Relaxed surfaces of ScFeGe (P-62m)

Miller indices refer to the conventional cell with roughly a = 6.6 Å, c = 4.0 Å. A slab's termination, or an adsorbate's site, needn't be the most stable one. Unless it was free, the lattice is the bulk crystal's, which may come from another functional.

A (0001) slab (18 Fe, 18 Ge and 18 Sc atoms), relaxed in RPBE with the first 26 atoms held:
54
Lattice="6.5405 0 0 0 11.3127 0 0 0 25.0563" pbc="T T F"
Ge 0.009 0 6.002
Ge 3.279 5.656 6.002
Sc 2.76 0 6.346
Sc 5.165 2.371 6.323
Sc 1.894 3.286 6.323
Sc 6.03 5.656 6.346
Sc 1.894 8.027 6.323
Sc 5.165 8.942 6.323
Fe 5.087 0 8.169
Fe 0.724 1.231 8.16
Fe 3.995 4.425 8.16
Fe 1.817 5.656 8.169
Fe 3.995 6.887 8.16
Fe 0.724 10.082 8.16
Ge 3.275 1.892 8.259
Ge 0.005 3.765 8.259
Ge 0.005 7.548 8.259
Ge 3.275 9.421 8.259
Ge 0.004 0 10.263
Sc 2.776 0 10.263
Sc 5.151 2.404 10.263
Sc 1.88 3.252 10.263
Ge 3.274 5.656 10.263
Sc 6.046 5.656 10.263
Sc 1.88 8.06 10.263
Sc 5.151 8.909 10.263
Fe 5.085 0 12.285
Fe 0.735 1.242 12.285
Ge 3.27 1.888 12.299
Ge 0 3.769 12.299
Fe 4.006 4.414 12.285
Fe 1.815 5.656 12.285
Fe 4.006 6.899 12.285
Ge 0 7.544 12.299
Ge 3.27 9.425 12.299
Fe 0.735 10.071 12.285
Ge 0.004 0 14.313
Ge 3.274 5.656 14.313
Sc 2.803 0 14.36
Sc 5.136 2.422 14.365
Sc 1.866 3.234 14.365
Sc 6.074 5.656 14.36
Sc 1.866 8.079 14.365
Sc 5.136 8.89 14.365
Fe 5.05 0 16.33
Fe 0.771 1.282 16.323
Fe 4.042 4.374 16.323
Fe 1.779 5.656 16.33
Fe 4.042 6.938 16.323
Fe 0.771 10.031 16.323
Ge 3.269 1.908 16.48
Ge 6.539 3.748 16.48
Ge 6.539 7.565 16.48
Ge 3.269 9.404 16.48

A (0001) slab with O added as an adsorbate (18 Fe, 18 Ge, 1 O and 18 Sc atoms, net moment 0.9 μB), relaxed in RPBE with the first 28 atoms held:
55
Lattice="6.5405 0 0 0 11.3127 0 0 0 25.0563" pbc="T T F"
Ge 3.268 1.909 6.074
Ge 6.538 3.748 6.074
Ge 6.538 7.565 6.074
Ge 3.268 9.404 6.074
Fe 5.047 0 6.221
Fe 0.77 1.282 6.228
Fe 4.041 4.374 6.228
Fe 1.777 5.656 6.221
Fe 4.041 6.939 6.228
Fe 0.77 10.03 6.228
Ge 0.001 0 8.234
Sc 2.801 0 8.195
Sc 5.134 2.423 8.19
Sc 1.864 3.233 8.19
Ge 3.272 5.656 8.234
Sc 6.072 5.656 8.195
Sc 1.864 8.08 8.19
Sc 5.134 8.889 8.19
Fe 5.088 0 10.263
Fe 0.725 1.243 10.263
Ge 3.271 1.888 10.263
Ge 0.001 3.769 10.263
Fe 3.995 4.413 10.263
Fe 1.817 5.656 10.263
Fe 3.995 6.9 10.263
Ge 0.001 7.544 10.263
Ge 3.271 9.425 10.263
Fe 0.725 10.069 10.263
Sc 5.15 2.405 12.285
Sc 1.869 3.251 12.291
Ge 3.265 5.661 12.321
Sc 6.04 5.659 12.252
Sc 1.887 8.07 12.27
Sc 5.144 8.912 12.272
Ge 0.011 11.309 12.323
Sc 2.786 11.295 12.3
Ge 0.01 7.545 14.21
Ge 3.265 1.886 14.29
Ge 6.519 3.815 14.312
Fe 0.709 1.25 14.392
Fe 3.981 4.406 14.361
Fe 1.819 5.677 14.398
Fe 4.027 6.872 14.422
Ge 3.295 9.376 14.358
Fe 0.723 10.073 14.425
Fe 5.087 11.309 14.387
Sc 5.113 2.436 16.241
Sc 1.854 3.248 16.225
Sc 2.751 11.307 16.207
Sc 6.075 5.785 16.349
Sc 1.805 7.954 16.342
Sc 5.299 8.86 16.362
Ge 6.525 0.075 16.541
Ge 3.298 5.574 16.513
O 0.031 7.548 17.263

A (0001) slab (18 Fe, 18 Ge and 18 Sc atoms), relaxed in RPBE with the first 28 atoms held:
54
Lattice="6.5405 0 0 0 11.3127 0 0 0 25.0563" pbc="T T F"
Ge 3.268 1.909 6.074
Ge 6.538 3.748 6.074
Ge 6.538 7.565 6.074
Ge 3.268 9.404 6.074
Fe 5.047 0 6.221
Fe 0.77 1.282 6.228
Fe 4.041 4.374 6.228
Fe 1.777 5.656 6.221
Fe 4.041 6.939 6.228
Fe 0.77 10.03 6.228
Ge 0.001 0 8.234
Sc 2.801 0 8.195
Sc 5.134 2.423 8.19
Sc 1.864 3.233 8.19
Ge 3.272 5.656 8.234
Sc 6.072 5.656 8.195
Sc 1.864 8.08 8.19
Sc 5.134 8.889 8.19
Fe 5.088 0 10.263
Fe 0.725 1.243 10.263
Ge 3.271 1.888 10.263
Ge 0.001 3.769 10.263
Fe 3.995 4.413 10.263
Fe 1.817 5.656 10.263
Fe 3.995 6.9 10.263
Ge 0.001 7.544 10.263
Ge 3.271 9.425 10.263
Fe 0.725 10.069 10.263
Ge 0.005 0 12.317
Sc 2.783 0 12.272
Sc 5.148 2.405 12.274
Sc 1.877 3.25 12.278
Ge 3.274 5.657 12.316
Sc 6.052 5.657 12.272
Sc 1.876 8.063 12.276
Sc 5.146 8.907 12.275
Ge 3.275 1.893 14.288
Ge 6.539 3.765 14.289
Ge -0.001 7.548 14.288
Ge 3.274 9.42 14.287
Fe 5.085 0.002 14.388
Fe 0.727 1.233 14.401
Fe 3.991 4.421 14.4
Fe 1.811 5.657 14.393
Fe 3.993 6.892 14.402
Fe 0.727 10.08 14.404
Sc 5.157 2.38 16.234
Sc 1.887 3.279 16.226
Sc 6.032 5.658 16.206
Sc 1.896 8.018 16.222
Sc 5.166 8.952 16.225
Sc 2.757 11.31 16.203
Ge 0.005 0.013 16.555
Ge 3.281 5.645 16.559
